Relaxed structures from a DFT study of an adlayer of AlF on Al/Rh-terminated RhAl(110)

They can include metastable forms and reference structures, such as a clean host or a free molecule. Learned potentials proposed many of the starting structures, and made any amorphous part.

A slab (Al46F14Rh32), relaxed in rev-vdW-DF2 with the first 32 atoms held:
92
Lattice="10.3569 0 0 -3.4523 9.7646 0 0 0 25" pbc="T T F"
Rh 0.863 1.221 6
Al 3.452 1.221 6
Rh 6.042 1.221 6
Al 8.631 1.221 6
Al 0 3.662 6
Rh 2.589 3.662 6
Al 5.178 3.662 6
Rh 7.768 3.662 6
Rh -0.863 6.103 6
Al 1.726 6.103 6
Rh 4.315 6.103 6
Al 6.905 6.103 6
Al -1.726 8.544 6
Rh 0.863 8.544 6
Al 3.452 8.544 6
Rh 6.042 8.544 6
Al 0 0 8.114
Rh 2.589 0 8.114
Al 5.178 0 8.114
Rh 7.768 0 8.114
Rh -0.863 2.441 8.114
Al 1.726 2.441 8.114
Rh 4.315 2.441 8.114
Al 6.905 2.441 8.114
Al -1.726 4.882 8.114
Rh 0.863 4.882 8.114
Al 3.452 4.882 8.114
Rh 6.042 4.882 8.114
Rh -2.589 7.324 8.114
Al 0 7.324 8.114
Rh 2.589 7.324 8.114
Al 5.179 7.324 8.114
Rh 2.565 3.662 10.109
Rh 0.874 1.21 10.238
Rh 6.065 1.202 10.213
Rh 7.742 3.65 10.226
Al -0.017 3.662 10.243
Al 5.173 3.653 10.25
Rh -0.888 6.13 10.221
Rh 4.317 6.115 10.23
Rh 6.038 8.527 10.187
Al 8.607 1.206 10.27
Al 3.48 1.256 10.269
Al 1.701 6.113 10.271
Al 6.898 6.111 10.298
Al -1.709 8.56 10.286
Rh 0.874 8.576 10.269
Al 3.439 8.551 10.321
Al 3.416 4.697 12.113
Al 1.928 2.565 12.23
Al 6.776 9.709 12.201
Al 6.76 2.496 12.295
Al 8.579 4.813 12.258
Al 0.102 7.403 12.346
Al 5.136 7.465 12.303
Al 5.102 0.186 12.354
Rh -0.812 2.412 12.405
Rh 0.792 4.899 12.38
Rh 2.576 0.171 12.565
Rh 5.967 5.086 12.609
Rh 2.64 7.115 12.616
Rh -2.416 7.295 12.564
Rh 7.575 0.058 12.864
Rh 4.521 2.809 13.95
Al 0.668 1.516 14.189
Al 4.178 5.423 14.347
Al -2.19 8.863 14.448
Al -1.407 6.034 14.508
Al 9.099 3.464 14.595
Al 1.54 5.878 14.643
Al 6.425 6.924 14.627
Al 6.595 3.992 14.733
Al 2.949 8.323 14.708
Al 7.081 1.516 14.84
Al 3.651 0.613 14.931
Al 5.624 9.404 14.91
F 1.548 9.244 15.34
Al 2.59 3.625 15.36
F -0.011 6.488 15.5
F 1.515 2.179 15.688
F 5.051 6.24 15.713
F -0.988 9.129 15.753
F 8.699 1.158 15.858
F 7.681 6.287 15.856
F 2.366 7.019 15.872
F 4.191 8.708 15.965
F -0.43 3.74 16.069
Al 4.878 2.6 16.389
F 6.327 1.482 16.552
F 6.057 3.981 16.59
F 3.861 1.154 16.762
F 3.474 3.579 17.035

A slab (Al46F14Rh32), relaxed in rev-vdW-DF2 with the first 32 atoms held:
92
Lattice="10.3569 0 0 -3.4523 9.7646 0 0 0 25" pbc="T T F"
Rh 0.863 1.221 6
Al 3.452 1.221 6
Rh 6.042 1.221 6
Al 8.631 1.221 6
Al 0 3.662 6
Rh 2.589 3.662 6
Al 5.178 3.662 6
Rh 7.768 3.662 6
Rh -0.863 6.103 6
Al 1.726 6.103 6
Rh 4.315 6.103 6
Al 6.905 6.103 6
Al -1.726 8.544 6
Rh 0.863 8.544 6
Al 3.452 8.544 6
Rh 6.042 8.544 6
Al 0 0 8.114
Rh 2.589 0 8.114
Al 5.178 0 8.114
Rh 7.768 0 8.114
Rh -0.863 2.441 8.114
Al 1.726 2.441 8.114
Rh 4.315 2.441 8.114
Al 6.905 2.441 8.114
Al -1.726 4.882 8.114
Rh 0.863 4.882 8.114
Al 3.452 4.882 8.114
Rh 6.042 4.882 8.114
Rh -2.589 7.324 8.114
Al 0 7.324 8.114
Rh 2.589 7.324 8.114
Al 5.179 7.324 8.114
Rh 2.582 3.646 10.136
Rh 0.903 1.214 10.207
Rh 6.061 1.22 10.214
Al 8.626 1.212 10.238
Rh 7.737 3.667 10.221
Rh -0.874 6.109 10.197
Rh 4.336 6.073 10.234
Rh 6.042 8.527 10.214
Rh 0.878 8.551 10.201
Al 3.497 1.265 10.297
Al 5.157 3.65 10.282
Al 0.038 3.7 10.304
Al 1.716 6.083 10.276
Al 6.909 6.103 10.319
Al -1.708 8.531 10.268
Al 3.457 8.543 10.279
Al 3.306 4.772 12.172
Al 6.899 9.747 12.22
Rh -0.803 2.377 12.277
Al 6.777 2.535 12.304
Al 8.597 4.808 12.263
Al 0.194 7.271 12.28
Al 5.156 7.36 12.289
Al 1.74 9.763 12.313
Rh 2.651 0.041 12.376
Al 1.76 2.499 12.363
Rh 2.647 7.324 12.422
Rh 7.709 0.092 12.54
Rh -2.319 7.232 12.559
Rh 5.938 4.96 12.705
Rh 3.79 2.769 14.036
Rh 1.518 5.252 14.135
Al -0.516 3.788 14.293
Al -0.906 6.253 14.441
Al -2.347 8.832 14.404
Al 4.066 5.129 14.544
Al 3.52 0.436 14.613
Al -0.119 1.304 14.584
Al 7.33 1.464 14.594
Al 6.435 6.643 14.558
Al 5.116 8.792 14.607
Al 7.214 4.065 14.803
Al 2.227 7.502 14.987
F 1.219 8.972 15.314
Al 2.082 3.275 15.585
F 8.737 0.769 15.733
F 3.699 8.374 15.667
F -1.19 9.397 15.707
F 7.429 5.738 15.765
F 4.886 6.02 15.814
F 6.263 1.181 16.047
F 0.94 1.918 16.031
F -0.567 6.816 16.088
Al 4.942 2.446 16.172
F 6.198 3.705 16.369
Al 0.826 5.559 16.673
F 1.925 6.96 16.791
F 2.078 4.186 17.117
F 4.186 2.161 17.63
F -0.159 5.11 17.937

A slab (Al46F14Rh32), relaxed in rev-vdW-DF2 with the first 32 atoms held:
92
Lattice="10.3569 0 0 -3.4523 9.7646 0 0 0 25" pbc="T T F"
Rh 0.863 1.221 6
Al 3.452 1.221 6
Rh 6.042 1.221 6
Al 8.631 1.221 6
Al 0 3.662 6
Rh 2.589 3.662 6
Al 5.178 3.662 6
Rh 7.768 3.662 6
Rh -0.863 6.103 6
Al 1.726 6.103 6
Rh 4.315 6.103 6
Al 6.905 6.103 6
Al -1.726 8.544 6
Rh 0.863 8.544 6
Al 3.452 8.544 6
Rh 6.042 8.544 6
Al 0 0 8.114
Rh 2.589 0 8.114
Al 5.178 0 8.114
Rh 7.768 0 8.114
Rh -0.863 2.441 8.114
Al 1.726 2.441 8.114
Rh 4.315 2.441 8.114
Al 6.905 2.441 8.114
Al -1.726 4.882 8.114
Rh 0.863 4.882 8.114
Al 3.452 4.882 8.114
Rh 6.042 4.882 8.114
Rh -2.589 7.324 8.114
Al 0 7.324 8.114
Rh 2.589 7.324 8.114
Al 5.179 7.324 8.114
Rh 2.614 3.636 10.145
Rh 6.056 8.526 10.146
Rh 0.889 1.204 10.186
Al 8.606 1.214 10.233
Al 0.016 3.707 10.242
Rh 7.725 3.656 10.234
Rh -0.865 6.12 10.21
Rh 4.313 6.085 10.216
Al 3.467 1.218 10.305
Rh 6.033 1.233 10.269
Al 5.176 3.656 10.314
Al 1.706 6.109 10.292
Al 6.912 6.082 10.284
Al -1.701 8.54 10.285
Rh 0.87 8.564 10.251
Al 3.438 8.556 10.276
Rh -0.784 2.404 12.245
Al 1.717 2.59 12.186
Al 3.274 4.79 12.167
Al 5.21 7.4 12.17
Al 6.838 9.685 12.174
Al 8.638 4.788 12.252
Al 0.154 7.356 12.336
Al 5.17 0.052 12.407
Al 6.803 2.491 12.424
Rh 7.788 0.034 12.492
Rh -2.4 7.215 12.512
Rh 2.689 7.383 12.506
Rh 2.474 0.133 12.572
Rh 5.909 4.973 12.637
Rh 4.184 2.455 13.029
Rh 1.264 5.366 13.922
Al 0.5 1.434 14.241
Al 4.102 5.928 14.193
Al -0.589 3.712 14.446
Al -0.997 6.243 14.422
Al 6.498 6.728 14.517
Al -2.396 8.774 14.474
Al 8.142 1.558 14.566
Al 4.827 8.651 14.706
Al 7.256 4.168 14.772
Al 3.299 0.506 14.874
Al 1.935 7.476 15.01
Al 5.356 2.234 15.079
Al 2.635 3.713 15.055
F 1.057 8.97 15.347
F 1.895 1.971 15.437
F 6.576 1.084 15.587
F 4.016 4.896 15.668
F 8.75 0.27 15.812
F 3.445 8.182 15.795
F 7.068 5.687 15.874
F -1.314 9.251 15.89
F 6.077 3.493 16.074
F -0.798 6.59 16.146
F 4.146 1.489 16.214
Al 0.673 5.295 16.552
F 1.656 6.778 16.744
F 2.034 4.057 16.762
F -0.227 4.721 17.83
